Relaxed point defects in Y2MoO6 (C2/c)

Each is one defect in a periodic cell, named by the atoms that it adds and removes. Nearby atoms may have rearranged, and its site needn't be the most stable one. Unless it was free, the lattice is the bulk crystal's, which may come from another functional.

Hf in place of one Y atom (HfMo8O48Y15, charge +1), loosely relaxed in r2SCAN:
72
Lattice="6.4942 5.5163 5.0859 -6.4942 5.5163 -5.0859 -3.3938 0 10.1535" pbc="T T T"
Y -4.376 4.219 -3.141
O -6.049 5.329 -2.24
O -3.266 6.098 -1.861
O -3.218 3.271 -1.224
Y -5.279 6.808 -0.659
O -1.55 7.965 -0.695
O -0.955 2.487 -0.221
O -1.332 5.143 0.088
Mo -2.662 3.99 0.348
O -6.833 5.699 0.375
O -4.126 4.965 0.641
Hf -0.423 1.057 1.264
Y -0.425 7.032 1.268
O -4.172 7.756 1.283
O -2.474 3.145 1.921
Y -6.092 4.225 1.933
O -1.892 8.462 2.098
Mo 1.813 3.99 2.186
O 0.482 5.143 2.447
O -2.191 5.878 2.599
O 0.099 2.484 2.757
Mo -3.498 7.071 2.832
O -7.666 5.313 2.964
O -4.942 6.09 3.217
O 0.699 7.965 3.229
O 2.366 3.27 3.758
Y -1.285 3.994 3.777
Y -1.285 9.813 3.826
O -5.038 3.256 3.878
O 2.416 6.097 4.393
O -3.204 7.951 4.384
Y -6.942 6.833 4.458
O -2.749 2.6 4.684
O 5.195 5.327 4.776
Mo 0.941 7.055 4.773
O -0.356 5.85 4.982
O -3.056 5.156 5.153
Mo -4.345 3.954 5.411
O -8.607 5.813 5.511
O -0.658 8.416 5.504
O -0.16 3.089 5.7
Y 3.524 4.217 5.674
O -5.814 4.932 5.769
Y -2.122 1.174 6.346
Y -2.122 6.999 6.344
O 1.623 7.759 6.303
O -5.868 7.761 6.385
O 1.571 4.931 6.92
O -4.084 3.089 6.988
O 4.366 5.814 7.178
O -3.585 8.417 7.186
Mo 0.101 3.954 7.278
O -1.188 5.157 7.536
O -3.889 5.849 7.706
Mo -5.186 7.055 7.915
O -1.497 2.601 8.004
Y 2.694 6.833 8.23
O -1.042 7.951 8.304
O 0.793 3.256 8.811
Y -2.959 3.993 8.912
Y -2.958 9.819 8.866
O 0.696 6.09 9.471
O 3.424 5.314 9.723
Mo -0.747 7.072 9.856
O -2.053 5.878 10.089
O -2.352 8.462 10.59
O -1.771 3.145 10.769
Y 1.849 4.223 10.755
O -0.072 7.755 11.406
O -0.118 4.966 12.047
O 2.587 5.698 12.311
Y 1.039 6.808 13.349

Hf in place of one Y atom (HfMo8O48Y15, charge +1), relaxed in HSE06:
72
Lattice="6.4942 5.5163 5.0859 -6.4942 5.5163 -5.0859 -3.3938 0 10.1535" pbc="T T T"
Y -4.378 4.213 -3.149
O -6.041 5.324 -2.239
O -3.25 6.112 -1.877
O -3.192 3.275 -1.223
Y -5.284 6.808 -0.665
O -1.553 7.96 -0.72
O -0.942 2.48 -0.234
O -1.338 5.135 0.1
Mo -2.659 3.993 0.341
O -6.83 5.699 0.373
O -4.112 4.951 0.624
Hf -0.425 1.052 1.268
Y -0.425 7.041 1.268
O -4.146 7.747 1.281
O -2.478 3.155 1.899
Y -6.099 4.224 1.926
O -1.88 8.467 2.093
Mo 1.809 3.993 2.195
O 0.487 5.135 2.435
O -2.195 5.888 2.607
O 0.089 2.479 2.77
Mo -3.492 7.07 2.825
O -7.663 5.316 2.962
O -4.924 6.106 3.203
O 0.702 7.96 3.254
O 2.341 3.275 3.758
Y -1.286 3.988 3.775
Y -1.287 9.819 3.826
O -5.01 3.264 3.877
O 2.4 6.113 4.411
Y -6.947 6.834 4.45
O -3.207 7.946 4.36
O -2.736 2.597 4.677
O 5.19 5.324 4.774
Mo 0.938 7.055 4.782
O -0.35 5.862 4.971
O -3.061 5.147 5.164
Mo -4.34 3.956 5.405
O -8.602 5.808 5.508
O -0.671 8.424 5.51
O -0.159 3.094 5.723
Y 3.527 4.213 5.684
O -5.798 4.914 5.757
Y -2.122 1.173 6.345
Y -2.122 7.007 6.344
O 1.594 7.749 6.31
O -5.84 7.75 6.379
O 1.553 4.914 6.931
O -4.086 3.094 6.965
O 4.358 5.807 7.181
O -3.574 8.424 7.18
Mo 0.095 3.956 7.283
O -1.183 5.147 7.524
O -3.894 5.862 7.717
Mo -5.182 7.055 7.906
O -1.509 2.598 8.012
Y 2.701 6.834 8.238
O -1.038 7.946 8.328
O 0.766 3.264 8.812
Y -2.959 3.987 8.913
Y -2.956 9.821 8.863
O 0.68 6.107 9.486
O 3.42 5.316 9.726
Mo -0.752 7.069 9.864
O -2.05 5.888 10.081
O -2.365 8.467 10.596
O -1.768 3.154 10.791
Y 1.856 4.224 10.762
O -0.1 7.747 11.408
O -0.133 4.951 12.064
O 2.585 5.698 12.315
Y 1.04 6.808 13.353

Hf in place of one Y atom (HfMo8O48Y15, atomic moments summing to 0.9 μB), loosely relaxed in HSE06:
72
Lattice="6.4942 5.5163 5.0859 -6.4942 5.5163 -5.0859 -3.3938 0 10.1535" pbc="T T T"
Y -4.374 4.212 -3.15
O -6.043 5.309 -2.242
O -3.255 6.102 -1.88
O -3.197 3.254 -1.241
Y -5.269 6.828 -0.685
O -1.546 7.933 -0.701
O -0.967 2.461 -0.237
O -1.349 5.121 0.082
Mo -2.662 3.973 0.324
O -6.825 5.709 0.366
O -4.118 4.933 0.605
Hf -0.432 1.053 1.263
Y -0.393 6.98 1.318
O -4.161 7.743 1.299
O -2.486 3.148 1.888
Y -6.098 4.238 1.928
O -1.881 8.447 2.105
Mo 1.839 3.939 2.183
O 0.417 5.108 2.439
O -2.221 5.875 2.603
O 0.065 2.437 2.768
Mo -3.499 7.069 2.837
O -7.658 5.326 2.969
O -4.936 6.11 3.212
O 0.701 7.968 3.27
Y -1.233 4.007 3.735
O 2.353 3.296 3.831
Y -1.301 9.821 3.826
O -5.006 3.276 3.863
O 2.396 6.118 4.438
O -3.208 7.939 4.374
Y -6.967 6.871 4.465
O -2.736 2.607 4.668
O 5.191 5.302 4.772
Mo 0.935 7.05 4.789
O -0.369 5.876 4.989
O -3.057 5.156 5.168
Mo -4.329 3.959 5.398
O -8.608 5.799 5.508
O -0.686 8.44 5.519
O -0.155 3.108 5.712
Y 3.522 4.183 5.669
O -5.789 4.918 5.753
Y -2.115 1.183 6.329
O 1.577 7.751 6.322
Y -2.13 7.015 6.35
O -5.855 7.752 6.394
O 1.554 4.915 6.929
O -4.079 3.096 6.956
O 4.359 5.801 7.179
O -3.59 8.426 7.191
Mo 0.094 3.959 7.28
O -1.18 5.154 7.526
O -3.894 5.865 7.721
Mo -5.183 7.053 7.919
O -1.497 2.602 7.98
Y 2.705 6.839 8.238
O -1.048 7.958 8.332
O 0.771 3.272 8.809
Y -2.952 3.973 8.936
Y -2.946 9.815 8.868
O 0.683 6.122 9.464
O 3.406 5.32 9.73
Mo -0.754 7.073 9.864
O -2.06 5.907 10.069
O -2.372 8.462 10.613
O -1.758 3.171 10.691
Y 1.804 4.25 10.804
O -0.085 7.776 11.386
O -0.033 4.978 12.074
O 2.627 5.713 12.331
Y 0.999 6.748 13.315

Ta in place of one Y atom (Mo8O48TaY15, atomic moments summing to 1.8 μB), loosely relaxed in r2SCAN:
72
Lattice="6.4942 5.5163 5.0859 -6.4942 5.5163 -5.0859 -3.3938 0 10.1535" pbc="T T T"
Y -4.406 4.261 -3.068
O -6.016 5.359 -2.146
O -3.341 6.018 -1.858
O -3.306 3.268 -1.203
Y -5.198 6.857 -0.652
O -1.016 2.611 -0.441
O -1.568 7.705 -0.446
O -1.25 5.211 0.162
Mo -2.601 3.995 0.311
O -6.787 5.729 0.387
O -4.036 4.966 0.716
O 0.72 8.285 0.678
Ta -0.673 7.095 1.176
Y -0.421 1.179 1.266
O -4.119 7.763 1.26
O -2.349 3.091 1.846
Y -6.042 4.274 1.944
O -1.708 8.432 2.031
Mo 1.753 4.05 2.168
O 0.49 5.341 2.33
O -2.019 6.014 2.539
O 0.222 2.71 2.919
O -7.696 5.299 2.912
Mo -3.541 7.096 2.868
O -5.003 6.03 3.242
O 0.615 7.988 3.301
O 2.548 3.313 3.666
Y -1.291 4.102 3.763
O -5.04 3.201 3.869
Y -1.238 9.836 3.874
O 2.388 6.094 4.384
Y -6.919 6.777 4.425
O -3.133 7.957 4.444
O -2.688 2.613 4.612
O 5.12 5.295 4.669
Mo 0.926 7.074 4.807
O -0.363 5.86 5.024
O -3.036 5.173 5.097
Mo -4.338 3.962 5.358
O -8.521 5.652 5.468
O -0.652 8.429 5.595
O -0.149 3.107 5.729
Y 3.497 4.255 5.652
O -5.8 4.895 5.771
Y -2.112 1.193 6.329
O -5.885 7.708 6.319
O 1.649 7.772 6.328
Y -2.166 6.994 6.361
O -4.074 3.041 6.889
O 1.565 4.951 6.912
O 4.288 5.681 7.211
Mo 0.114 3.958 7.287
O -3.609 8.424 7.256
O -1.165 5.184 7.558
O -3.872 5.85 7.674
Mo -5.237 7.052 7.873
O -1.48 2.615 8.017
Y 2.731 6.795 8.224
O -1.122 7.979 8.475
O 0.867 3.204 8.774
Y -2.974 4.039 8.829
Y -2.966 9.836 8.881
O 0.752 6.017 9.442
O 3.456 5.318 9.773
Mo -0.704 6.939 9.864
O -2.067 5.828 10.046
O -1.866 3.13 10.803
Y 1.888 4.179 10.769
O -0.193 7.753 11.383
O -0.144 4.977 11.927
O 2.596 5.699 12.308
Y 1 6.792 13.303

Ta in place of one Y atom (Mo8O48TaY15, charge -2, atomic moments summing to 1.8 μB), loosely relaxed in r2SCAN:
72
Lattice="6.4942 5.5163 5.0859 -6.4942 5.5163 -5.0859 -3.3938 0 10.1535" pbc="T T T"
Y -4.368 4.249 -3.092
O -6.014 5.277 -2.148
O -3.318 5.986 -1.864
O -3.481 3.216 -1.165
Y -5.154 6.761 -0.633
O -1.393 7.728 -0.505
O -1.072 2.602 -0.447
O -1.252 5.21 0.21
Mo -2.656 3.936 0.342
O -6.838 5.73 0.36
O -4.131 5.023 0.761
Ta -0.443 6.939 1.231
Y -0.432 1.186 1.267
O -4.11 7.802 1.288
O -2.328 3.097 1.936
Y -6.036 4.258 1.889
O -1.656 8.332 1.96
Mo 1.802 3.945 2.18
O 0.438 5.225 2.35
O -1.997 5.944 2.569
Mo -3.46 7.028 2.802
O -7.662 5.326 2.92
O 0.243 2.602 2.966
O 0.574 7.743 3.105
O -4.944 6.098 3.235
O 2.617 3.244 3.708
O -5.015 3.273 3.827
Y -1.233 4.046 3.776
Y -1.293 9.821 3.821
O -3.108 7.97 4.309
O 2.411 6.003 4.403
Y -6.951 6.828 4.461
O -2.721 2.617 4.659
O 5.148 5.283 4.675
Mo 0.96 7.041 4.753
O -0.345 5.851 5.049
O -3.009 5.195 5.088
Mo -4.319 3.994 5.354
O -8.527 5.686 5.47
O -0.62 8.434 5.494
Y 3.561 4.206 5.645
O -5.788 4.956 5.712
O -0.161 3.113 5.778
Y -2.116 1.203 6.345
O 1.672 7.762 6.285
Y -2.142 7.022 6.364
O -5.937 7.787 6.37
O -4.084 3.117 6.905
O 1.554 4.939 6.961
O 4.273 5.667 7.215
O -3.591 8.477 7.165
Mo 0.08 3.985 7.336
O -1.202 5.21 7.598
O -3.856 5.882 7.633
Mo -5.23 7.088 7.923
O -1.524 2.635 8.026
Y 2.696 6.814 8.238
O -1.138 7.981 8.363
O 0.783 3.263 8.854
Y -3.034 4.1 8.887
Y -2.948 9.818 8.872
O 0.72 6.106 9.463
O 3.425 5.319 9.769
Mo -0.773 7.059 9.894
O -2.246 5.969 10.128
O -1.91 3.124 10.75
Y 1.785 4.272 10.8
O -2.574 8.341 10.766
O -0.115 7.812 11.42
O -0.133 5.033 11.954
O 2.596 5.748 12.328
Y 0.943 6.791 13.309

Ta in place of one Y atom (Mo8O48TaY15, charge -1, atomic moments summing to 2.8 μB), loosely relaxed in r2SCAN:
72
Lattice="6.4942 5.5163 5.0859 -6.4942 5.5163 -5.0859 -3.3938 0 10.1535" pbc="T T T"
Y -4.381 4.236 -3.109
O -5.994 5.299 -2.142
O -3.272 6.03 -1.853
O -3.407 3.274 -1.18
Y -5.197 6.799 -0.628
O -1.418 7.751 -0.558
O -1.059 2.622 -0.421
O -1.272 5.244 0.189
Mo -2.633 3.973 0.347
O -6.834 5.724 0.362
O -4.102 5.016 0.742
Ta -0.41 6.969 1.25
Y -0.426 1.184 1.27
O -4.1 7.788 1.283
O -2.362 3.109 1.914
Y -6.051 4.247 1.897
O -1.639 8.329 1.94
Mo 1.786 3.98 2.194
O 0.424 5.266 2.345
O -2.033 5.927 2.565
Mo -3.478 7.021 2.807
O -7.665 5.32 2.921
O 0.215 2.629 2.96
O 0.594 7.776 3.108
O -4.953 6.074 3.232
O 2.573 3.273 3.719
O -5.033 3.254 3.842
Y -1.254 4.054 3.79
Y -1.284 9.823 3.817
O -3.108 7.964 4.307
O 2.416 6.029 4.389
Y -6.939 6.808 4.46
O -2.727 2.615 4.654
O 5.146 5.296 4.677
Mo 0.95 7.043 4.758
O -0.363 5.853 5.044
O -3.029 5.189 5.101
Mo -4.329 3.975 5.361
O -8.522 5.681 5.472
O -0.636 8.436 5.494
Y 3.545 4.228 5.647
O -5.795 4.942 5.739
O -0.162 3.097 5.779
Y -2.118 1.196 6.343
O 1.652 7.755 6.29
Y -2.122 7.021 6.353
O -5.898 7.761 6.393
O -4.079 3.101 6.915
O 1.553 4.936 6.946
O 4.277 5.671 7.219
O -3.61 8.444 7.189
Mo 0.085 3.976 7.335
O -1.214 5.19 7.592
O -3.883 5.854 7.638
Mo -5.195 7.047 7.926
O -1.517 2.617 8.036
Y 2.687 6.798 8.239
O -1.128 7.972 8.351
O 0.789 3.252 8.851
Y -2.989 4.065 8.904
Y -2.951 9.825 8.868
O 0.72 6.078 9.458
O 3.43 5.31 9.772
Mo -0.761 7.047 9.876
O -2.241 5.965 10.113
O -2.585 8.348 10.749
O -1.878 3.132 10.775
Y 1.793 4.265 10.793
O -0.13 7.793 11.415
O -0.138 5.027 11.957
O 2.598 5.73 12.328
Y 0.959 6.803 13.308

Ta in place of one Y atom (Mo8O48TaY15, charge +1, atomic moments summing to 0.9 μB), loosely relaxed in r2SCAN:
72
Lattice="6.4942 5.5163 5.0859 -6.4942 5.5163 -5.0859 -3.3938 0 10.1535" pbc="T T T"
Y -4.379 4.302 -3.057
O -6.007 5.372 -2.135
O -3.325 6.041 -1.813
O -3.346 3.284 -1.157
Y -5.217 6.841 -0.636
O -1.443 7.798 -0.504
O -1.035 2.671 -0.422
O -1.28 5.282 0.186
Mo -2.606 4.026 0.333
O -6.801 5.706 0.393
O -4.057 4.988 0.753
Ta -0.485 7.104 1.172
Y -0.437 1.2 1.269
O -4.067 7.777 1.357
O -2.372 3.094 1.852
Y -6.106 4.211 1.925
O -1.62 8.332 2
Mo 1.739 4.062 2.192
O 0.436 5.353 2.322
O -2.166 5.876 2.598
O 0.215 2.708 2.935
O -7.694 5.309 2.929
Mo -3.557 6.958 2.87
O 0.641 7.93 3.217
O -4.997 6.014 3.263
O 2.531 3.319 3.688
Y -1.29 4.045 3.818
O -5.041 3.214 3.868
Y -1.245 9.842 3.85
O -3.158 7.954 4.299
O 2.388 6.068 4.372
Y -6.982 6.807 4.465
O -2.708 2.597 4.639
O 5.124 5.343 4.668
Mo 0.934 7.049 4.772
O -0.355 5.842 5.01
O -3.065 5.181 5.108
Mo -4.362 3.963 5.376
O -8.548 5.673 5.482
O -0.675 8.413 5.53
Y 3.55 4.247 5.635
O -0.128 3.071 5.759
O -5.814 4.922 5.763
Y -2.118 1.183 6.344
O -5.886 7.733 6.348
O 1.615 7.739 6.31
Y -2.153 6.977 6.37
O -4.105 3.056 6.911
O 1.575 4.919 6.92
O 4.291 5.651 7.213
O -3.567 8.444 7.187
Mo 0.116 3.958 7.31
O -1.157 5.195 7.569
O -3.855 5.865 7.67
Mo -5.223 7.07 7.903
O -1.523 2.619 8.029
Y 2.724 6.784 8.226
O -1.092 7.982 8.422
O 0.813 3.212 8.812
Y -2.981 4.073 8.836
Y -2.987 9.845 8.863
O 0.74 6.025 9.443
O 3.444 5.298 9.767
Mo -0.693 6.977 9.847
O -2.099 5.902 10.067
O -1.863 3.148 10.824
Y 1.851 4.208 10.785
O -2.595 8.334 10.772
O -0.167 7.793 11.356
O -0.186 5.017 11.948
O 2.571 5.711 12.309
Y 1 6.837 13.308

Ta in place of one Y atom (Mo8O48TaY15, charge +2), loosely relaxed in r2SCAN:
72
Lattice="6.4942 5.5163 5.0859 -6.4942 5.5163 -5.0859 -3.3938 0 10.1535" pbc="T T T"
Y -4.346 4.178 -3.198
O -5.794 5.324 -1.934
O -3.387 6.266 -1.658
O -3.312 3.274 -1.259
Ta -5.268 6.75 -0.728
O -1.51 8.017 -0.682
O -1.036 2.6 -0.439
O -1.362 5.173 0.066
Mo -2.617 3.928 0.305
O -6.558 5.985 0.409
O -4.087 4.848 0.7
O -4.181 7.542 1.023
Y -0.453 1.222 1.217
Y -0.421 6.99 1.246
O -2.271 3.04 1.862
Y -6.034 4.228 1.958
O -1.976 8.406 2.046
Mo 1.854 4.01 2.222
O 0.437 5.052 2.488
O -2.221 5.835 2.605
Mo -3.5 7.049 2.728
O -7.667 5.331 2.884
O -4.957 6.123 3.175
O 0.598 7.975 3.194
O 0.125 2.335 3.256
Y -1.294 9.754 3.737
O 2.361 3.226 3.774
O -5.001 3.284 3.828
Y -1.303 4.024 3.878
O 2.353 6.084 4.309
O -3.201 7.936 4.295
Y -6.944 6.795 4.457
O -2.756 2.597 4.669
O 5.114 5.346 4.664
Mo 0.943 7.09 4.75
O -0.376 5.923 5.012
O -3.039 5.159 5.167
Mo -4.34 3.959 5.386
O -8.545 5.694 5.502
O -0.657 8.522 5.517
Y 3.523 4.228 5.634
O -0.235 3.192 5.832
O -5.799 4.947 5.769
Y -2.125 7.046 6.321
O 1.65 7.742 6.286
Y -2.118 1.243 6.377
O -5.964 7.8 6.442
O -4.053 3.081 6.939
O 1.584 4.919 6.948
O 4.348 5.666 7.22
O -3.636 8.403 7.185
Mo 0.072 4.036 7.367
O -1.235 5.243 7.596
O -4 5.86 7.699
Mo -5.224 7.116 7.947
O -1.526 2.637 8.095
Y 2.751 6.786 8.218
O -1.035 7.948 8.295
O 0.784 3.256 8.854
Y -2.994 4.055 8.882
Y -2.976 9.846 8.873
O 0.722 6.073 9.443
O 3.544 5.306 9.778
Mo -0.745 7.042 9.819
O -2.045 5.839 10.132
O -2.354 8.412 10.578
Y 1.898 4.23 10.724
O -1.982 3.03 10.951
O -0.029 7.778 11.32
O -0.127 4.983 11.982
O 2.599 5.717 12.271
Y 1.021 6.828 13.267

Ta in place of one Y atom (Mo8O48TaY15, charge +2), loosely relaxed in HSE06:
72
Lattice="6.4942 5.5163 5.0859 -6.4942 5.5163 -5.0859 -3.3938 0 10.1535" pbc="T T T"
Y -4.354 4.186 -3.123
O -6.082 5.317 -2.289
O -3.263 6.098 -1.882
O -3.133 3.253 -1.189
Y -5.3 6.796 -0.668
O -1.576 7.966 -0.726
O -0.87 2.391 -0.114
O -1.33 5.113 0.113
Mo -2.694 4.03 0.37
O -6.84 5.686 0.364
O -4.145 4.989 0.595
Ta -0.424 1.011 1.268
Y -0.425 7.052 1.268
O -4.151 7.748 1.263
O -2.537 3.205 1.929
Y -6.11 4.22 1.941
O -1.89 8.489 2.082
Mo 1.844 4.031 2.164
O 0.48 5.113 2.422
O -2.199 5.905 2.599
O 0.015 2.389 2.651
Mo -3.499 7.082 2.818
O -7.664 5.322 2.988
O -4.924 6.113 3.201
O 0.724 7.966 3.261
O 2.283 3.253 3.722
Y -1.308 3.999 3.773
Y -1.299 9.785 3.849
O -5.028 3.253 3.901
O 2.413 6.098 4.416
Y -6.934 6.855 4.444
O -3.196 7.956 4.354
O -2.747 2.602 4.689
O 5.231 5.318 4.824
Mo 0.948 7.047 4.785
O -0.346 5.86 4.962
O -3.071 5.139 5.165
Mo -4.348 3.95 5.426
O -8.659 5.871 5.545
O -0.667 8.414 5.516
O -0.155 3.096 5.692
Y 3.504 4.185 5.657
O -5.81 4.911 5.768
Y -2.122 1.174 6.345
Y -2.122 6.997 6.345
O 1.602 7.75 6.308
O -5.848 7.753 6.382
O 1.565 4.91 6.919
O -4.09 3.097 6.997
O 4.415 5.87 7.142
O -3.578 8.414 7.173
Mo 0.102 3.95 7.263
O -1.174 5.139 7.523
O -3.898 5.86 7.727
Mo -5.192 7.048 7.904
O -1.497 2.602 8
Y 2.689 6.856 8.245
O -1.048 7.956 8.334
O 0.784 3.252 8.787
Y -2.944 9.786 8.84
Y -2.937 4 8.914
O 0.68 6.113 9.488
O 3.421 5.322 9.7
Mo -0.745 7.083 9.87
O -2.044 5.905 10.09
O -2.355 8.488 10.607
Y 1.866 4.22 10.748
O -1.709 3.206 10.759
O -0.093 7.748 11.425
O -0.098 4.991 12.092
O 2.597 5.686 12.325
Y 1.056 6.797 13.355

Ta in place of one Y atom (Mo8O48TaY15, charge +1, atomic moments summing to 0.9 μB), loosely relaxed in HSE06:
72
Lattice="6.4942 5.5163 5.0859 -6.4942 5.5163 -5.0859 -3.3938 0 10.1535" pbc="T T T"
Y -4.351 4.154 -3.108
O -6.076 5.288 -2.284
O -3.258 6.104 -1.901
O -3.142 3.283 -1.276
O -1.578 7.975 -0.743
Y -5.269 6.735 -0.632
O -0.862 2.366 -0.111
O -1.258 5.087 0.103
Mo -2.715 3.974 0.378
O -6.882 5.698 0.352
O -4.255 4.983 0.581
Y -0.455 6.996 1.216
Ta -0.417 1.002 1.276
O -4.158 7.765 1.274
Y -6.064 4.242 1.898
O -2.563 3.236 2.034
O -1.883 8.484 2.064
Mo 1.85 4.016 2.178
O 0.49 5.1 2.44
O -2.19 5.924 2.606
O 0.018 2.37 2.655
Mo -3.497 7.089 2.818
O -7.648 5.323 2.985
O -4.921 6.125 3.217
O 0.72 7.939 3.247
O 2.284 3.229 3.73
Y -1.32 3.983 3.757
Y -1.309 9.789 3.836
O -5.038 3.259 3.908
O 2.416 6.087 4.413
Y -6.938 6.86 4.44
O -3.187 7.97 4.351
O -2.761 2.606 4.723
O 5.226 5.299 4.82
Mo 0.946 7.04 4.774
O -0.349 5.859 4.959
O -3.078 5.148 5.162
Mo -4.349 3.954 5.431
O -8.65 5.866 5.544
O -0.654 8.418 5.499
O -0.162 3.092 5.71
Y 3.506 4.188 5.66
O -5.812 4.915 5.774
Y -2.115 7.005 6.339
O 1.611 7.745 6.296
Y -2.128 1.185 6.36
O -5.831 7.757 6.37
O 1.557 4.909 6.921
O -4.094 3.111 7.008
O 4.409 5.86 7.143
O -3.561 8.435 7.163
Mo 0.09 3.953 7.273
O -1.181 5.149 7.519
O -3.881 5.877 7.709
Mo -5.192 7.044 7.895
O -1.504 2.609 8.014
Y 2.711 6.894 8.233
O -1.049 7.947 8.318
O 0.78 3.261 8.801
Y -2.936 9.797 8.844
Y -2.988 4.02 8.955
O 0.688 6.112 9.475
O 3.412 5.331 9.692
Mo -0.737 7.082 9.855
O -2.019 5.889 10.095
O -2.355 8.465 10.592
Y 1.867 4.236 10.744
O -1.708 3.2 10.773
O -0.075 7.744 11.404
O -0.093 4.982 12.104
O 2.591 5.699 12.326
Y 1.044 6.814 13.379

Mn in place of one Y atom (MnMo8O48Y15, charge +4, atomic moments summing to 1.8 μB), loosely relaxed in r2SCAN:
72
Lattice="6.4942 5.5163 5.0859 -6.4942 5.5163 -5.0859 -3.3938 0 10.1535" pbc="T T T"
Y -4.33 4.113 -3.009
O -5.89 5.135 -1.908
O -3.23 6.021 -1.869
O -3.136 3.171 -1.089
O -1.577 7.894 -0.692
Y -5.231 6.748 -0.576
O -0.92 2.252 0.012
O -1.301 5.014 0.115
Mo -2.726 4.02 0.454
O -6.836 5.696 0.481
O -4.143 5.043 0.686
Mn -0.435 1.223 1.252
Y -0.425 7.03 1.268
O -4.197 7.779 1.28
O -2.508 3.219 2.042
Y -6.134 4.209 2.035
Mo 1.875 4.016 2.079
O -1.906 8.523 2.07
O 0.445 5.004 2.417
O 0.059 2.229 2.504
O -2.197 5.94 2.598
Mo -3.515 7.121 2.844
O -7.709 5.352 3.116
O -4.94 6.126 3.246
O 0.727 7.883 3.223
O 2.279 3.167 3.621
O -5.092 3.23 3.945
Y -1.381 4.107 3.863
Y -1.261 9.713 3.868
O 2.381 6.017 4.404
O -3.167 7.995 4.395
O 5.058 5.158 4.473
Y -6.922 6.928 4.454
O -2.785 2.633 4.735
Mo 0.967 7.037 4.801
O -0.369 5.871 5.016
O -3.092 5.16 5.156
Mo -4.396 3.971 5.469
Y 3.486 4.119 5.545
O -0.622 8.42 5.541
O -0.128 3.129 5.627
O -5.863 4.967 5.782
O -8.941 5.953 5.774
Y -2.125 1.2 6.344
Y -2.122 7.001 6.344
O 1.698 7.817 6.28
O -5.94 7.817 6.405
O 1.619 4.966 6.907
O 4.681 5.962 6.918
O -4.115 3.13 7.061
O -3.621 8.421 7.146
Mo 0.151 3.972 7.218
O -1.153 5.16 7.533
O -3.874 5.873 7.673
Mo -5.209 7.04 7.887
O -1.46 2.632 7.954
Y 2.681 6.929 8.232
O -1.078 7.992 8.293
O 0.848 3.23 8.742
Y -2.866 4.106 8.826
Y -2.987 9.714 8.823
O 0.695 6.124 9.441
O 3.465 5.354 9.575
Mo -0.73 7.12 9.845
O -2.047 5.937 10.094
O -1.734 3.213 10.644
O -2.334 8.52 10.619
Y 1.889 4.211 10.654
O -0.043 7.775 11.409
O -0.102 5.041 12.008
O 2.591 5.696 12.209
Y 0.991 6.747 13.268

Mn in place of one Y atom (MnMo8O48Y15, charge +2, atomic moments summing to 3.8 μB), loosely relaxed in r2SCAN:
72
Lattice="6.4942 5.5163 5.0859 -6.4942 5.5163 -5.0859 -3.3938 0 10.1535" pbc="T T T"
Y -4.359 4.226 -3.134
O -6.113 5.333 -2.336
O -3.274 6.088 -1.878
O -3.159 3.246 -1.196
Y -5.295 6.778 -0.697
O -1.593 7.963 -0.684
O -0.884 2.345 -0.079
O -1.317 5.09 0.117
Mo -2.678 3.982 0.396
O -6.836 5.676 0.358
O -4.139 4.973 0.606
Mn -0.298 1.04 1.315
Y -0.433 7.053 1.263
O -4.212 7.721 1.277
Y -6.095 4.222 1.946
O -2.552 3.205 2.002
Mo 1.848 4.015 2.14
O -1.94 8.485 2.086
O 0.467 5.097 2.422
O 0.098 2.358 2.601
O -2.19 5.902 2.604
Mo -3.512 7.074 2.843
O -7.659 5.32 2.998
O -4.931 6.066 3.225
O 0.691 7.983 3.228
O 2.293 3.238 3.727
Y -1.303 3.992 3.77
Y -1.275 9.77 3.819
O -5.056 3.233 3.905
O 2.389 6.079 4.384
O -3.209 7.947 4.402
Y -6.92 6.874 4.461
O -2.76 2.594 4.698
Mo 0.931 7.054 4.768
O 5.143 5.281 4.89
O -0.367 5.852 4.97
O -3.057 5.137 5.164
Mo -4.349 3.942 5.436
O -8.629 5.962 5.546
O -0.663 8.413 5.508
Y 3.41 4.122 5.636
O -0.155 3.099 5.658
O -5.815 4.938 5.768
Y -2.114 1.17 6.339
O 1.63 7.776 6.284
Y -2.126 6.994 6.362
O -5.859 7.784 6.392
O 1.578 4.935 6.916
O -4.092 3.088 7.027
O 4.44 5.947 6.977
O -3.584 8.426 7.211
Mo 0.097 3.945 7.258
O -1.176 5.152 7.544
O -3.889 5.853 7.728
Mo -5.189 7.055 7.916
O -1.474 2.606 7.972
Y 2.675 6.881 8.204
O -1.043 7.963 8.316
O 0.819 3.248 8.784
Y -2.955 3.973 8.937
Y -2.929 9.823 8.882
O 0.704 6.088 9.483
O 3.438 5.328 9.639
Mo -0.726 7.084 9.866
O -2.052 5.913 10.105
O -2.357 8.509 10.606
O -1.666 3.233 10.698
Y 1.87 4.225 10.742
O -0.072 7.766 11.425
O -0.081 4.996 12.093
O 2.593 5.686 12.356
Y 1.042 6.818 13.407
